Relaxed crystal structures

CaSi2O5 (Pbam), relaxed in HSE06:
{"group": "Pbam", "cell": {"a": 7.073, "b": 7.91, "c": 5.442}, "sites": [["Ca", "4g", 0.1379, 0.3332, 0], ["Si", "4e", 0, 0, 0.248], ["Si", "4h", 0.1086, 0.6431, 0.5], ["O", "4f", 0, 0.5, 0.2982], ["O", "4g", 0.1504, 0.0514, 0], ["O", "4h", 0.1621, 0.0683, 0.5], ["O", "8i", 0.0982, 0.7932, 0.2713]]}

MgGe2O5 (Pbam), relaxed in HSE06:
{"group": "Pbam", "cell": {"a": 7.349, "b": 7.81, "c": 5.606}, "sites": [["Mg", "4g", 0.1667, 0.351, 0], ["Ge", "4e", 0, 0, 0.2448], ["Ge", "4h", 0.1178, 0.6493, 0.5], ["O", "4f", 0, 0.5, 0.2832], ["O", "4g", 0.1505, 0.0788, 0], ["O", "4h", 0.1439, 0.0929, 0.5], ["O", "8i", 0.1347, 0.8028, 0.2572]]}

CaSn2O5 (Pbam), relaxed in HSE06:
{"group": "Pbam", "cell": {"a": 7.813, "b": 8.776, "c": 6.188}, "sites": [["Ca", "4g", 0.1432, 0.3394, 0], ["Sn", "4e", 0, 0, 0.2448], ["Sn", "4h", 0.1098, 0.6504, 0.5], ["O", "4f", 0, 0.5, 0.2867], ["O", "4g", 0.1597, 0.0653, 0], ["O", "4h", 0.1457, 0.0851, 0.5], ["O", "8i", 0.1213, 0.7957, 0.2515]]}

SrGe2O5 (Pbam), relaxed in HSE06:
{"group": "Pbam", "cell": {"a": 7.564, "b": 8.403, "c": 5.82}, "sites": [["Sr", "4g", 0.1383, 0.3333, 0], ["Ge", "4e", 0, 0, 0.2495], ["Ge", "4h", 0.1084, 0.6441, 0.5], ["O", "4f", 0, 0.5, 0.2992], ["O", "4g", 0.1492, 0.0503, 0], ["O", "4h", 0.1606, 0.0699, 0.5], ["O", "8i", 0.0979, 0.7932, 0.269]]}

BaGe2O5 (Pbam), relaxed in HSE06:
{"group": "Pbam", "cell": {"a": 7.918, "b": 8.479, "c": 5.984}, "sites": [["Ba", "4g", 0.1413, 0.3358, 0], ["Ge", "4e", 0, 0, 0.251], ["Ge", "4h", 0.1076, 0.6436, 0.5], ["O", "4f", 0, 0.5, 0.308], ["O", "4g", 0.1394, 0.047, 0], ["O", "4h", 0.1673, 0.0726, 0.5], ["O", "8i", 0.0909, 0.796, 0.2784]]}
